Relaxed structures from a DFT study of interstitial H in amorphous InGaZnO4 of low density (4.75 g/cm³)

They can include metastable forms and reference structures, such as a clean host or a free molecule. Learned potentials proposed many of the starting structures, and made any amorphous part.

A periodic cell (Ga24HIn24O96Zn24, charge +1), relaxed in r2SCAN:
169
Lattice="13.7735 0 0 0 13.7735 0 0 0 13.7735" pbc="T T T"
O 3.484 9.764 0.101
O 0.914 12.26 0.141
Ga 13.138 1.487 0.214
O 11.981 0.07 0.317
O 2.546 7.035 0.324
O 8.631 2.219 0.372
O 5.709 7.756 0.396
O 5.454 2.808 0.567
Ga 1.906 10.776 0.622
Ga 2.605 5.196 0.651
O 9.855 5.383 0.652
In 10.579 8.938 0.682
Ga 7.475 7.169 0.844
Zn 12.625 12.074 0.816
Zn 4.777 1.035 0.886
O 3.045 0.285 1.01
O 6.825 10.889 0.959
Zn 7.055 12.744 0.954
O 12.362 4.861 1.378
O 7.24 5.373 1.479
In 4.024 7.74 1.634
O 8.889 13.436 1.641
O 13.335 2.069 1.935
Zn 5.604 4.191 1.927
O 4.046 5.352 1.888
O 1.517 4.569 2.098
Ga 10.914 5.783 2.127
O 6.173 0.366 2.186
In 8.049 1.474 2.313
Ga 13.607 3.873 2.327
O 11.068 7.581 2.289
O 9.816 10.091 2.29
O 2.38 11.367 2.298
Zn 7.673 9.997 2.406
O 7.673 8.028 2.593
O 11.957 12.475 2.632
O 4.881 9.471 2.81
In 2.414 13.559 2.892
Zn 12.729 0.414 3.003
In 9.968 12.077 2.95
O 7.088 3.166 3.059
Zn 8.108 4.854 3.219
Ga 3.82 10.885 3.294
O 10.021 4.949 3.529
O 3.144 7.451 3.478
Zn 10.048 8.542 3.505
In 2.644 5.452 3.649
O 3.735 1.413 3.658
Ga 5.271 0.37 3.814
O 0.661 13.762 3.826
O 4.186 12.614 3.921
O 13.018 4.173 4.024
O 8.033 11.088 4.029
O 9.459 2.069 4.219
Ga 7.509 7.568 4.387
In 11.134 3.493 4.537
O 6.951 5.867 4.47
O 3.993 4.151 4.623
O 12.103 1.301 4.744
In 4.401 8.568 4.709
O 6.757 0.6 4.843
Zn 7.6 2.433 4.887
O 9.732 12.961 4.878
O 3.374 10.323 5.045
Zn 7.761 12.776 5.035
Ga 3.256 2.519 5.085
O 9.09 8.278 5.053
Ga 10.416 0.782 5.276
O 1.452 2.588 5.449
O 1.46 5.751 5.359
O 6.469 8.707 5.557
In 0.347 0.798 5.712
In 5.532 4.973 5.742
In 8.234 10.029 5.888
Zn 3.228 11.978 5.917
In 0.211 4.227 5.955
O 4.429 7.024 6.06
O 6.766 3.383 6.198
O 1.93 13.357 6.406
O 4.065 1.712 6.514
O 11.92 3.828 6.462
Zn 2.689 6.42 6.625
O 7.408 11.841 6.733
O 10.224 1.477 7.01
Zn 5.796 2.127 7.227
In 5.856 7.768 7.449
O 4.325 12.739 7.374
Ga 3.159 0.434 7.491
O 13.301 1.487 7.565
O 3.507 4.848 7.636
Ga 11.708 2.435 7.659
O 6.036 5.589 7.659
O 9.32 9.871 7.663
Ga 6.09 12.738 7.777
O 6.833 0.642 7.91
Zn 8.703 0.886 8.004
O 0.645 4.222 8.138
O 2.097 7.122 8.381
O 7.661 7.512 8.403
Zn 0.872 2.175 8.815
O 4.93 8.956 8.847
In 8.565 11.397 8.802
Ga 2.102 5.189 8.867
Ga 7.365 5.77 8.926
O 2.472 1.158 9.006
O 5.617 2.974 8.993
Ga 4.81 4.626 9.022
Zn 9.079 8.546 9.085
O 9.477 13.159 9.099
O 6.55 11.795 9.261
O 11.473 3.17 9.387
O 12.513 6.692 9.356
O 8.845 4.991 9.494
Zn 3.389 8.165 9.597
In 13.061 4.694 9.758
In 0.52 7.807 9.755
O 8.412 1.803 9.891
Zn 9.611 3.364 10.149
O 3.272 4.412 10.136
Ga 6.507 1.905 10.151
O 5.939 5.678 10.165
In 6.076 10.052 10.235
O 8.278 9.952 10.358
O 5.404 0.452 10.534
O 1.133 5.832 10.504
Zn 3.472 1.054 10.609
O 0.202 2.837 10.582
O 1.972 9.045 10.576
Ga 9.336 0.29 10.655
O 9.594 7.589 10.775
Zn 12.309 2.009 11.038
O 12.969 8.983 10.989
In 11.601 7.396 11.13
O 10.941 0.791 11.313
Zn 8.859 5.834 11.265
O 3.621 7.125 11.367
Ga 2.777 5.42 11.6
O 6.543 2.807 11.841
O 12.503 5.381 11.824
O 6.308 8.628 11.772
Zn 8.34 8.746 11.913
O 5.348 11.191 11.853
Ga 5.036 12.982 11.894
O 3.183 13.249 11.911
O 9.679 4.155 11.993
In 5.605 6.613 12.042
O 3.439 2.292 12.081
Zn 1.56 2.825 12.077
H 13.406 5.527 12.166
O 8.583 0.024 12.305
In 2.407 8.467 12.539
Ga 4.878 3.254 12.63
O 7.532 6.04 12.695
O 4.355 5.014 12.766
Ga 12.973 9.394 12.803
Zn 7.218 1.304 12.893
O 1.7 4.599 12.92
O 0.844 1.238 12.965
O 11.936 2.526 13.031
O 11.835 7.891 13.15
In 11.355 4.46 13.323
Ga 2.034 13.63 13.287
In 10.226 0.822 13.38
O 5.912 13.703 13.374
In 5.605 9.857 13.463
O 0.857 9.448 13.585
In 8.205 4.262 13.652
O 11.88 10.525 13.744
O 8.647 8.408 13.772

A periodic cell (Ga24HIn24O96Zn24, charge +1), relaxed in HSE06:
169
Lattice="13.7735 0 0 0 13.7735 0 0 0 13.7735" pbc="T T T"
O 3.468 9.786 0.072
O 0.898 12.244 0.105
Ga 13.132 1.487 0.234
O 11.951 0.091 0.268
O 8.625 2.229 0.347
O 2.53 7.053 0.345
O 5.695 7.761 0.405
O 5.449 2.796 0.544
Ga 1.883 10.772 0.612
Ga 2.524 5.225 0.705
O 9.881 5.371 0.663
In 10.579 8.947 0.679
Zn 4.735 1.025 0.83
Ga 7.46 7.194 0.85
Zn 12.568 12.092 0.787
O 3.004 0.286 1.004
O 6.799 10.855 0.956
Zn 7.01 12.711 0.953
O 12.365 4.868 1.397
O 7.244 5.382 1.451
In 4.022 7.715 1.646
O 8.793 13.417 1.72
Zn 5.596 4.221 1.844
O 4.007 5.336 1.88
O 13.328 2.062 1.951
O 6.082 0.347 2.147
O 1.47 4.591 2.147
Ga 10.927 5.809 2.134
In 7.929 1.447 2.235
O 11.088 7.606 2.279
O 9.838 10.115 2.286
O 2.347 11.362 2.287
Ga 13.572 3.858 2.368
Zn 7.713 10.008 2.396
O 7.662 8.037 2.588
O 11.926 12.506 2.603
O 4.816 9.458 2.817
In 2.415 13.556 2.888
O 7.142 3.157 3.03
In 9.957 12.104 2.973
Zn 12.752 0.397 3.071
Zn 8.114 4.866 3.196
Ga 3.763 10.871 3.302
O 10.021 5.026 3.548
O 3.163 7.415 3.489
Zn 10.105 8.585 3.519
O 3.722 1.4 3.683
In 2.63 5.442 3.682
Ga 5.247 0.349 3.804
O 4.158 12.597 3.915
O 0.699 13.75 3.856
O 8.073 11.085 4.038
O 12.987 4.15 4.064
O 9.552 2.156 4.362
O 6.954 5.878 4.449
Ga 7.523 7.576 4.378
In 11.089 3.599 4.62
O 6.784 0.593 4.748
O 3.967 4.151 4.656
In 4.389 8.566 4.713
O 12.176 1.223 4.829
Zn 7.646 2.416 4.865
O 9.745 13.011 4.883
O 9.099 8.289 5.034
Zn 7.788 12.781 5.048
Ga 3.249 2.505 5.107
O 3.341 10.301 5.053
Ga 10.471 0.803 5.332
O 1.446 5.74 5.38
O 1.447 2.574 5.481
O 6.472 8.698 5.549
In 0.355 0.774 5.749
In 5.549 4.968 5.705
In 8.231 10.021 5.879
In 0.219 4.21 5.98
Zn 3.189 11.939 5.957
O 6.736 3.358 6.139
O 4.424 7.039 6.064
O 4.053 1.686 6.528
O 11.935 3.843 6.511
O 1.906 13.323 6.461
Zn 2.684 6.428 6.64
O 7.398 11.821 6.719
O 10.269 1.448 7.083
Zn 5.798 2.12 7.214
In 5.863 7.749 7.438
O 4.323 12.716 7.38
Ga 3.157 0.408 7.508
O 13.325 1.5 7.604
O 6.035 5.571 7.616
O 9.317 9.87 7.643
Ga 11.735 2.434 7.695
O 3.493 4.876 7.664
Ga 6.091 12.718 7.769
O 6.843 0.619 7.861
Zn 8.714 0.857 8.023
O 0.656 4.245 8.159
O 7.694 7.466 8.319
O 2.086 7.142 8.395
Zn 0.896 2.189 8.839
In 8.562 11.369 8.796
Ga 2.103 5.215 8.898
Ga 7.373 5.742 8.87
O 4.963 8.921 8.86
O 2.481 1.146 9.015
O 5.63 2.98 8.977
Ga 4.808 4.626 9.012
Zn 9.072 8.52 9.051
O 9.47 13.116 9.12
O 6.557 11.765 9.242
O 11.501 3.203 9.406
O 12.532 6.705 9.369
O 8.824 4.948 9.478
Zn 3.388 8.178 9.604
In 13.078 4.715 9.759
In 0.526 7.82 9.765
O 8.405 1.777 9.891
Ga 6.501 1.898 10.135
O 3.284 4.435 10.149
O 5.947 5.71 10.109
Zn 9.623 3.343 10.154
In 6.082 10.042 10.237
O 8.268 9.917 10.329
O 5.408 0.435 10.516
O 1.145 5.856 10.529
Zn 3.477 1.039 10.618
O 0.228 2.87 10.599
O 1.971 9.045 10.592
Ga 9.343 0.271 10.651
O 9.605 7.57 10.752
Zn 12.34 2.044 11.037
O 12.965 8.997 10.979
In 11.603 7.42 11.115
Zn 8.865 5.813 11.231
O 10.931 0.865 11.267
O 3.632 7.145 11.393
Ga 2.817 5.432 11.624
O 6.538 2.782 11.815
O 12.512 5.4 11.824
O 6.313 8.627 11.783
O 5.349 11.178 11.841
Zn 8.346 8.719 11.902
Ga 5.033 12.966 11.876
O 3.183 13.247 11.918
O 9.705 4.16 11.999
In 5.631 6.61 11.999
O 3.449 2.293 12.076
Zn 1.575 2.831 12.102
H 13.419 5.558 12.136
O 8.629 0.029 12.314
In 2.405 8.473 12.547
Ga 4.892 3.256 12.607
O 4.422 5.02 12.716
O 7.543 6.03 12.665
Ga 12.966 9.403 12.791
Zn 7.226 1.286 12.858
O 1.742 4.607 12.938
O 0.832 1.245 12.98
O 11.939 2.55 13.05
O 11.819 7.908 13.128
In 10.255 0.926 13.314
In 11.383 4.49 13.327
Ga 2.009 13.619 13.276
O 5.916 13.691 13.344
In 5.58 9.846 13.457
In 8.244 4.287 13.645
O 0.843 9.435 13.582
O 11.86 10.524 13.721
O 8.659 8.397 13.771

A periodic cell (Ga24HIn24O96Zn24, charge +1), relaxed in r2SCAN:
169
Lattice="13.7735 0 0 0 13.7735 0 0 0 13.7735" pbc="T T T"
O 8.687 8.386 0.029
O 3.476 9.679 0.119
O 0.916 12.245 0.126
Ga 13.153 1.497 0.157
O 11.964 0.103 0.269
O 2.591 6.978 0.327
O 8.604 2.175 0.429
O 5.736 7.725 0.399
O 5.326 2.832 0.573
O 9.925 5.385 0.589
Ga 1.917 10.751 0.599
Ga 2.804 5.172 0.653
In 10.623 8.899 0.696
Zn 12.592 12.095 0.776
Zn 4.756 1.019 0.876
Ga 7.51 7.147 0.859
O 3.003 0.314 0.986
O 6.812 10.849 0.953
Zn 7.023 12.708 0.978
O 12.446 4.862 1.275
O 7.3 5.347 1.503
In 4.005 7.831 1.603
O 8.811 13.355 1.72
O 13.389 2.066 1.879
O 4.158 5.354 1.944
Zn 5.656 4.14 1.993
O 1.624 4.536 2.056
Ga 10.985 5.743 2.065
O 6.122 0.361 2.17
Ga 13.683 3.878 2.243
O 11.116 7.536 2.302
O 9.84 10.038 2.314
O 2.4 11.366 2.273
In 8.038 1.409 2.375
Zn 7.69 9.961 2.387
O 7.679 7.993 2.611
O 11.94 12.496 2.593
O 4.904 9.486 2.816
Zn 12.733 0.423 2.947
In 9.968 12.031 2.943
In 2.408 13.55 2.87
O 7.082 3.142 3.083
Zn 8.142 4.819 3.245
Ga 3.82 10.882 3.298
O 10.071 4.883 3.45
O 3.174 7.461 3.474
Zn 10.082 8.482 3.515
In 2.709 5.454 3.633
O 3.72 1.407 3.65
Ga 5.255 0.364 3.812
O 0.649 13.762 3.798
O 13.054 4.171 3.938
O 4.17 12.61 3.936
O 8.028 11.043 4.025
O 9.428 2.039 4.19
In 11.175 3.431 4.447
Ga 7.542 7.517 4.398
O 6.993 5.814 4.532
O 4.018 4.136 4.635
O 12.075 1.306 4.69
In 4.448 8.56 4.704
O 6.791 0.582 4.777
Zn 7.582 2.431 4.926
O 9.738 12.906 4.879
O 3.386 10.298 5.045
Zn 7.756 12.736 5.021
Ga 3.253 2.513 5.08
O 9.118 8.232 5.064
Ga 10.39 0.748 5.226
O 1.507 5.744 5.364
O 1.448 2.583 5.46
O 6.501 8.663 5.563
In 0.348 0.779 5.681
In 5.527 4.955 5.807
In 0.2 4.235 5.872
In 8.26 10.002 5.872
Zn 3.232 11.951 5.921
O 4.442 7.032 6.093
O 6.752 3.356 6.26
O 11.93 3.799 6.389
O 1.914 13.327 6.39
O 4.051 1.664 6.49
Zn 2.692 6.504 6.616
O 7.401 11.804 6.719
O 10.182 1.449 6.951
Zn 5.744 2.108 7.266
O 4.309 12.708 7.393
Ga 3.137 0.404 7.479
O 13.266 1.452 7.517
In 5.91 7.77 7.463
Ga 11.666 2.395 7.574
O 3.573 4.734 7.562
O 6.029 5.593 7.737
O 9.312 9.818 7.66
O 6.805 0.61 7.848
Ga 6.085 12.695 7.777
Zn 8.666 0.871 7.971
O 0.576 4.238 8.109
O 2.129 6.992 8.479
Ga 2.113 5.092 8.631
O 7.615 7.514 8.581
Zn 0.804 2.132 8.781
O 4.991 9.02 8.8
In 8.606 11.379 8.784
O 2.431 1.159 8.978
O 5.463 2.909 9.049
Ga 7.334 5.755 9.045
Ga 4.774 4.611 9.055
Zn 9.122 8.523 9.128
O 9.474 13.167 9.072
O 11.393 3.132 9.277
O 12.763 6.764 9.264
O 6.598 11.79 9.267
O 8.85 4.985 9.521
In 12.844 4.709 9.619
Zn 3.487 8.266 9.636
In 0.616 7.938 9.841
O 8.337 1.785 9.859
O 3.062 4.605 10.125
Ga 6.457 1.892 10.184
Zn 9.558 3.324 10.161
In 6.159 10.037 10.244
O 5.902 5.538 10.269
O 8.366 9.973 10.374
O 5.392 0.404 10.513
O 0.157 2.911 10.494
O 2.091 9.225 10.505
Ga 9.294 0.289 10.628
Zn 3.473 0.999 10.562
O 9.678 7.566 10.794
Zn 12.274 2.082 10.993
O 12.95 9.067 10.975
In 11.721 7.351 11.111
O 10.894 0.877 11.239
Zn 8.983 5.804 11.314
O 3.844 7.282 11.372
O 12.114 5.321 11.46
O 1.222 6.652 11.471
Ga 2.803 5.679 11.593
O 6.428 8.64 11.789
O 5.341 11.164 11.837
O 3.405 2.364 11.929
Zn 1.538 2.78 11.898
O 6.479 2.775 11.867
Zn 8.443 8.74 11.929
Ga 5.037 12.951 11.89
O 3.188 13.261 11.906
O 9.581 4.013 12.027
In 5.684 6.638 12.102
O 8.595 0.055 12.3
In 2.276 8.375 12.482
Ga 4.822 3.256 12.624
O 7.574 6.017 12.715
O 4.192 5.019 12.815
Ga 12.96 9.407 12.795
O 0.836 1.227 12.874
Zn 7.21 1.291 12.923
H 0.858 5.11 12.883
O 11.956 2.558 12.991
O 1.624 4.511 12.958
In 11.415 4.541 13.181
O 11.879 7.881 13.153
In 10.247 0.943 13.306
Ga 2.011 13.617 13.263
In 5.598 9.827 13.437
O 5.901 13.681 13.371
O 0.844 9.447 13.588
In 8.255 4.238 13.697
O 11.863 10.527 13.747

A periodic cell (Ga24HIn24O96Zn24, charge +1), relaxed in HSE06:
169
Lattice="13.7735 0 0 0 13.7735 0 0 0 13.7735" pbc="T T T"
O 8.699 8.373 0.033
O 3.47 9.69 0.112
O 0.913 12.232 0.1
O 11.938 0.117 0.226
Ga 13.143 1.495 0.161
O 2.606 6.987 0.331
O 8.613 2.187 0.431
O 5.731 7.732 0.403
O 5.298 2.821 0.56
O 9.96 5.376 0.588
Ga 1.901 10.746 0.598
Ga 2.795 5.185 0.666
In 10.627 8.891 0.702
Zn 12.547 12.105 0.749
Zn 4.737 1.007 0.864
Ga 7.5 7.162 0.867
O 2.979 0.307 1
O 6.801 10.833 0.954
Zn 7.005 12.695 0.992
O 12.462 4.864 1.275
O 7.32 5.35 1.489
In 4.005 7.837 1.605
O 8.77 13.339 1.782
O 13.381 2.065 1.876
O 4.151 5.33 1.944
Zn 5.67 4.137 1.953
O 1.617 4.546 2.068
Ga 11.007 5.743 2.068
O 6.098 0.365 2.16
Ga 13.684 3.873 2.249
O 11.127 7.536 2.303
O 9.869 10.046 2.318
O 2.361 11.361 2.277
In 8.021 1.4 2.366
Zn 7.718 9.965 2.383
O 7.663 7.998 2.612
O 11.923 12.523 2.572
O 4.855 9.49 2.824
In 2.406 13.551 2.882
Zn 12.745 0.425 2.981
In 9.973 12.037 2.96
O 7.107 3.136 3.065
Zn 8.157 4.817 3.237
Ga 3.769 10.877 3.308
O 10.092 4.879 3.443
O 3.203 7.434 3.471
Zn 10.134 8.509 3.534
In 2.711 5.445 3.636
O 3.714 1.397 3.684
Ga 5.244 0.347 3.803
O 0.665 13.771 3.825
O 13.054 4.148 3.943
O 4.147 12.601 3.92
O 8.061 11.029 4.034
O 9.449 2.049 4.214
Ga 7.556 7.524 4.394
In 11.177 3.435 4.459
O 7.015 5.819 4.528
O 6.795 0.561 4.738
O 12.085 1.3 4.717
O 4.002 4.142 4.668
In 4.441 8.563 4.701
Zn 7.579 2.408 4.913
O 9.753 12.913 4.887
Zn 7.772 12.725 5.028
Ga 3.252 2.51 5.106
O 9.129 8.237 5.055
O 3.358 10.282 5.053
Ga 10.399 0.754 5.243
O 1.504 5.737 5.359
O 1.445 2.578 5.485
O 6.505 8.659 5.554
In 0.352 0.778 5.703
In 5.551 4.957 5.779
In 0.205 4.235 5.872
In 8.265 9.992 5.871
Zn 3.187 11.911 5.966
O 4.441 7.054 6.093
O 6.729 3.341 6.231
O 11.94 3.797 6.387
O 1.89 13.307 6.424
O 4.032 1.658 6.521
Zn 2.696 6.498 6.616
O 7.387 11.778 6.708
O 10.191 1.44 6.971
Zn 5.742 2.104 7.273
O 4.301 12.69 7.398
Ga 3.129 0.382 7.492
O 13.266 1.451 7.528
In 5.911 7.768 7.45
Ga 11.671 2.397 7.575
O 3.554 4.759 7.577
O 9.324 9.833 7.646
O 6.02 5.589 7.705
O 6.808 0.587 7.802
Ga 6.082 12.678 7.765
Zn 8.666 0.852 7.988
O 0.573 4.258 8.12
O 2.115 7.006 8.483
O 7.653 7.483 8.488
Ga 2.104 5.112 8.649
Zn 0.806 2.127 8.794
O 5.023 8.991 8.822
In 8.601 11.363 8.78
O 2.422 1.132 8.988
O 5.48 2.93 9.048
Ga 4.771 4.625 9.044
Ga 7.335 5.747 8.998
Zn 9.12 8.511 9.102
O 9.457 13.143 9.093
O 6.599 11.77 9.25
O 11.402 3.153 9.268
O 12.773 6.769 9.279
O 8.825 4.962 9.514
In 12.84 4.719 9.614
Zn 3.482 8.274 9.636
O 8.319 1.77 9.862
In 0.618 7.941 9.857
O 3.073 4.637 10.128
Ga 6.444 1.904 10.194
Zn 9.555 3.313 10.158
O 5.904 5.585 10.228
In 6.161 10.04 10.253
O 8.355 9.951 10.35
O 5.394 0.406 10.515
O 0.163 2.925 10.497
O 2.086 9.225 10.511
Ga 9.283 0.282 10.633
Zn 3.467 0.987 10.572
O 9.683 7.556 10.78
Zn 12.281 2.099 10.985
O 12.946 9.061 10.977
In 11.717 7.357 11.107
O 10.87 0.928 11.21
Zn 8.975 5.791 11.294
O 3.858 7.306 11.387
O 12.118 5.333 11.456
O 1.245 6.664 11.485
Ga 2.83 5.7 11.599
O 6.433 8.65 11.802
O 5.347 11.165 11.837
O 3.4 2.379 11.912
Zn 1.532 2.793 11.922
O 6.466 2.772 11.868
Zn 8.448 8.724 11.923
Ga 5.04 12.951 11.89
O 3.195 13.264 11.926
O 9.597 4.014 12.029
In 5.697 6.644 12.084
O 8.613 0.073 12.313
In 2.281 8.384 12.485
Ga 4.811 3.263 12.618
O 7.571 6.008 12.701
O 4.213 5.033 12.802
Ga 12.956 9.402 12.794
O 0.833 1.232 12.891
Zn 7.209 1.297 12.931
H 0.894 5.146 12.869
O 11.96 2.572 12.992
O 1.639 4.53 12.969
O 11.868 7.887 13.143
In 11.443 4.556 13.176
In 10.256 1.007 13.266
Ga 2 13.612 13.268
In 5.588 9.829 13.436
O 5.905 13.678 13.367
O 0.841 9.437 13.584
In 8.295 4.259 13.699
O 11.852 10.515 13.738

A periodic cell (Ga24HIn24O96Zn24, charge +1), relaxed in r2SCAN:
169
Lattice="13.7735 0 0 0 13.7735 0 0 0 13.7735" pbc="T T T"
O 8.63 8.371 0.015
O 11.854 0.32 0.068
Ga 13.226 1.534 0.102
O 3.497 9.641 0.178
O 2.57 6.957 0.423
O 5.762 7.686 0.418
O 8.591 2.176 0.493
O 9.97 5.385 0.457
O 5.517 2.724 0.617
Ga 1.908 10.711 0.647
Zn 12.063 12.274 0.648
In 10.559 8.93 0.688
Zn 4.76 0.976 0.831
Ga 2.589 5.154 0.816
O 3.054 0.2 0.971
Ga 7.512 7.178 0.95
O 6.777 10.797 0.987
Zn 6.938 12.655 1.074
O 12.451 4.92 1.242
O 7.32 5.348 1.413
In 4.071 7.739 1.667
O 13.332 2.084 1.847
Zn 5.642 4.141 1.929
O 8.626 13.281 1.905
O 4.085 5.288 1.961
Ga 10.94 5.746 1.991
O 6.022 0.315 2.193
O 1.524 4.53 2.208
Ga 13.582 3.881 2.274
O 11.032 7.54 2.259
O 9.812 10.058 2.33
O 2.368 11.32 2.322
In 7.932 1.397 2.352
Zn 7.635 9.969 2.455
O 11.745 12.671 2.501
O 7.678 8.001 2.664
Zn 12.696 0.485 2.945
O 4.905 9.445 2.886
In 2.382 13.514 2.854
In 9.862 12.038 3.049
O 7.052 3.147 3.108
Zn 8.131 4.79 3.173
Ga 3.796 10.836 3.337
O 10.045 4.881 3.376
O 3.181 7.428 3.502
Zn 10.047 8.486 3.516
O 3.659 1.381 3.663
In 2.687 5.446 3.735
Ga 5.195 0.342 3.84
O 0.613 13.762 3.763
O 12.974 4.155 3.966
O 4.121 12.576 3.977
O 7.998 11.042 4.075
O 9.45 2.041 4.252
In 11.097 3.464 4.491
O 7.01 5.796 4.472
Ga 7.538 7.505 4.453
O 12.091 1.296 4.733
O 3.998 4.119 4.701
O 6.744 0.575 4.781
In 4.401 8.523 4.784
Zn 7.608 2.385 4.925
O 9.712 12.91 4.995
Ga 3.228 2.488 5.095
O 9.11 8.239 5.086
O 3.35 10.267 5.086
Zn 7.725 12.755 5.082
Ga 10.413 0.748 5.284
O 1.454 5.768 5.392
O 1.429 2.584 5.472
O 6.468 8.607 5.62
In 0.325 0.779 5.665
In 5.608 4.899 5.734
In 0.175 4.241 5.89
In 8.195 9.984 5.903
Zn 3.193 11.949 5.913
O 4.419 6.932 6.101
O 6.82 3.324 6.271
O 11.872 3.862 6.412
O 1.896 13.345 6.376
O 4.078 1.658 6.486
Zn 2.69 6.324 6.727
O 7.329 11.779 6.738
O 10.25 1.46 7.012
Zn 5.769 2.108 7.279
O 4.265 12.699 7.393
Ga 3.128 0.411 7.466
O 13.321 1.501 7.531
In 5.848 7.635 7.512
Ga 11.73 2.44 7.594
O 5.956 5.446 7.707
O 9.249 9.841 7.67
O 6.832 0.589 7.815
O 3.308 4.738 7.753
Ga 6.035 12.711 7.774
Zn 8.699 0.842 7.949
O 0.455 4.277 8.077
O 7.664 7.314 8.414
O 2.095 7.092 8.491
Zn 0.956 2.325 8.624
In 8.498 11.382 8.803
O 4.927 8.846 8.896
O 2.48 1.215 8.956
Ga 4.673 4.548 9.045
Ga 1.889 5.203 8.986
Ga 7.32 5.59 9.002
Zn 8.981 8.516 9.044
O 9.519 13.093 9.03
O 5.515 2.896 9.072
O 12.387 7.209 9.083
O 11.554 3.285 9.279
In 12.561 5.161 9.342
O 6.481 11.785 9.269
O 8.837 4.826 9.55
Zn 3.424 8.037 9.715
O 8.424 1.736 9.784
In 0.49 7.886 9.767
Ga 6.569 1.868 10.162
Zn 9.68 3.222 10.214
O 3.125 4.467 10.223
O 5.847 5.59 10.166
In 6.031 10.028 10.236
O 8.195 9.958 10.347
O 0.624 5.707 10.364
O 5.482 0.4 10.485
Zn 3.567 1.06 10.513
Ga 9.463 0.271 10.554
O 0.557 2.869 10.597
H 0.553 3.856 10.641
O 9.54 7.701 10.725
O 2.011 8.939 10.684
Zn 12.49 2.249 10.857
O 11.03 1.101 10.978
O 13.033 9.145 11.047
In 11.55 7.684 11.053
O 11.394 5.555 11.204
Zn 9.232 5.804 11.178
O 3.686 7.054 11.506
Ga 3.131 5.303 11.819
O 6.312 8.595 11.781
Ga 5.098 12.951 11.85
O 3.263 13.276 11.812
O 6.724 2.696 11.864
Zn 8.324 8.724 11.911
O 5.315 11.141 11.865
O 3.67 2.279 12.014
In 5.813 6.566 12.04
O 9.784 3.477 12.189
O 8.847 0.125 12.252
Zn 1.828 2.712 12.257
O 7.761 5.893 12.469
In 2.371 8.348 12.639
Ga 5.109 3.164 12.658
O 12.387 2.799 12.797
O 4.686 4.942 12.806
O 0.961 1.16 12.944
Zn 7.358 1.157 12.933
Ga 12.999 9.457 12.876
In 10.327 1.487 13.016
O 1.932 4.514 12.994
In 11.553 4.676 13.071
O 11.847 7.945 13.136
Ga 2.109 13.497 13.209
O 5.978 13.633 13.35
In 5.589 9.794 13.457
In 8.302 4.206 13.598
O 0.842 9.338 13.719
O 11.792 10.569 13.712
O 1.025 12.134 13.729
